Relaxed crystal structures

GdCuO2 (R-3m), relaxed in r2SCAN:
{"group": "R-3m", "cell": {"a": 3.612, "c": 16.996}, "sites": [["Cu", "3a", 0, 0, 0], ["Gd", "3b", 0, 0, 0.5], ["O", "6c", 0, 0, 0.1061]]}

WO3 (P63), relaxed in r2SCAN:
{"group": "P6_3", "cell": {"a": 7.37, "c": 7.622}, "sites": [["W", "6c", 0.4716, 0.0025, 0.268], ["O", "6c", 0.5121, 0.0303, 0.4991], ["O", "6c", 0.2163, 0.4249, 0.2638], ["O", "6c", 0.4244, 0.2166, 0.229]]}

TiWO5 (Cm), relaxed in r2SCAN:
{"group": "Cm", "cell": {"a": 12.492, "b": 3.775, "c": 3.905, "beta": 90.49}, "sites": [["W", "2a", 0.148, 0, 0.06], ["Ti", "2a", 0.851, 0, 0.9173], ["O", "2a", 0.0059, 0, -0.0099], ["O", "2a", 0.1496, 0, 0.5064], ["O", "2a", 0.8508, 0, 0.4869], ["O", "2a", 0.6719, 0, 0.9958], ["O", "2a", 0.3053, 0, -0.0152]]}

Gd2SbO2 (Cmce), relaxed in r2SCAN:
{"group": "Cmce", "cell": {"a": 13.517, "b": 5.534, "c": 10.998}, "sites": [["Gd", "16g", 0.3345, 0.2446, 0.1248], ["Sb", "8f", 0, 0.1862, 0.1101], ["O", "8d", 0.2503, 0, 0], ["O", "8e", 0.25, -0.0109, 0.25]]}

Gd2AsO2 (Cmce), relaxed in r2SCAN:
{"group": "Cmce", "cell": {"a": 13.042, "b": 5.522, "c": 10.898}, "sites": [["Gd", "16g", 0.3381, 0.2563, 0.1235], ["As", "8f", 0, 0.1559, 0.0921], ["O", "8d", 0.2545, 0, 0], ["O", "8e", 0.25, -0.0004, 0.25]]}

GdAsO (Imm2), relaxed in r2SCAN:
{"group": "Imm2", "cell": {"a": 3.962, "b": 14.418, "c": 4.009}, "sites": [["Gd", "4d", 0, 0.1725, 0], ["O", "4d", 0, 0.249, 0.5007], ["As", "2a", 0, 0, 0.5035], ["As", "2b", 0, 0.5, 0.4092]]}

GdAsO (Amm2), relaxed in r2SCAN:
{"group": "Amm2", "cell": {"a": 5.63, "b": 14.412, "c": 5.641}, "sites": [["As", "4c", 0.2225, 0, 0.222], ["As", "4c", 0.2794, 0, 0.7436], ["Gd", "4d", 0, 0.173, -0.0435], ["Gd", "4e", 0.5, 0.172, 0.4569], ["O", "8f", 0.2506, 0.25, 0.2062]]}

Gd2AsO2 (P-1), relaxed in r2SCAN:
{"group": "P-1", "cell": {"a": 5.557, "b": 5.553, "c": 6.71, "alpha": 75.66, "beta": 79.75, "gamma": 88.36}, "sites": [["Gd", "2i", 0.2852, 0.0341, 0.3291], ["Gd", "2i", 0.7943, 0.5621, 0.3186], ["As", "2i", 0.1725, 0.8594, 0.9563], ["O", "2i", -0.0045, 0.7433, 0.5069], ["O", "2i", 0.4972, 0.7395, 0.514]]}

WO3 (P6), relaxed in r2SCAN:
{"group": "P6", "cell": {"a": 10.123, "c": 3.868}, "sites": [["W", "6d", 0.23, 0.4217, 0.538], ["O", "6d", 0.2161, 0.4208, -0.0057], ["O", "6d", 0.2721, -0.0067, 0.4889], ["O", "6d", 0.417, 0.8378, 0.4921]]}

WO3 (Pc), relaxed in HSE06:
{"group": "Pc", "cell": {"a": 3.89, "b": 12.062, "c": 12.128, "beta": 89.54}, "sites": [["W", "2a", 0.54, 0.9548, 0.09], ["W", "2a", 0.5392, 0.8236, 0.8054], ["W", "2a", 0.5389, 0.5427, 0.9377], ["W", "2a", 0.5396, 0.668, 0.2213], ["W", "2a", 0.5415, 0.2426, 0.0096], ["O", "2a", -0.0116, 0.9572, 0.0812], ["O", "2a", -0.0125, 0.8267, 0.7969], ["O", "2a", -0.0128, 0.5445, 0.9279], ["O", "2a", -0.0113, 0.6711, 0.211], ["O", "2a", -0.0105, 0.249, 0.003], ["O", "2a", 0.4838, 0.8186, 0.1466], ["O", "2a", 0.4866, 0.8924, 0.936], ["O", "2a", 0.4841, 0.6821, 0.8594], ["O", "2a", 0.484, 0.6107, 0.0707], ["O", "2a", 0.4838, 0.7465, 0.3476], ["O", "2a", 0.4834, 0.0935, 0.0044], ["O", "2a", 0.4843, 0.7529, 0.6577], ["O", "2a", 0.4817, 0.405, -0.0034], ["O", "2a", 0.4886, 0.0394, 0.2149], ["O", "2a", 0.4911, 0.4641, 0.7902]]}

HgW6O18 (P6), relaxed in HSE06:
{"group": "P6", "cell": {"a": 10.151, "c": 3.859}, "sites": [["Hg", "1a", 0, 0, 1.0139], ["W", "6d", 0.2324, 0.4225, 0.5377], ["O", "6d", 0.2165, 0.4208, -0.0074], ["O", "6d", 0.2754, -0.0069, 0.4892], ["O", "6d", 0.4166, 0.8363, 0.4927]]}

W2MoO9 (P2), relaxed in HSE06:
{"group": "P2", "cell": {"a": 10.101, "b": 3.861, "c": 10.147, "beta": 119.95}, "sites": [["Mo", "2e", 0.2355, 0.548, 0.4221], ["W", "2e", 0.5799, 0.5333, 0.8133], ["W", "2e", 0.1866, 0.5338, 0.7645], ["O", "2e", 0.2182, 0.9886, 0.4212], ["O", "2e", 0.5802, 0.9891, 0.7956], ["O", "2e", 0.2036, 0.9896, 0.7834], ["O", "2e", 0.2721, 0.4875, 0.9925], ["O", "2e", 0.0087, 0.4864, 0.2811], ["O", "2e", 0.7194, 0.4866, 0.7258], ["O", "2e", 0.4173, 0.4886, 0.8368], ["O", "2e", 0.162, 0.4914, 0.5793], ["O", "2e", 0.4188, 0.4912, 0.5815]]}

WO3 (P-3), relaxed in HSE06:
{"group": "P-3", "cell": {"a": 10.044, "c": 3.909}, "sites": [["W", "6g", 0.2288, 0.4215, 0.5659], ["O", "6g", 0.2172, 0.4199, 0.0109], ["O", "6g", 0.272, -0.0072, 0.4961], ["O", "6g", 0.4166, 0.8373, 0.512]]}

HgW6O18 (P6), relaxed in r2SCAN:
{"group": "P6", "cell": {"a": 10.142, "c": 3.87}, "sites": [["Hg", "1a", 0, 0, 0.0164], ["W", "6d", 0.2302, 0.4221, 0.5381], ["O", "6d", 0.2161, 0.4208, -0.0057], ["O", "6d", 0.2735, -0.0066, 0.4888], ["O", "6d", 0.4168, 0.8373, 0.4924]]}
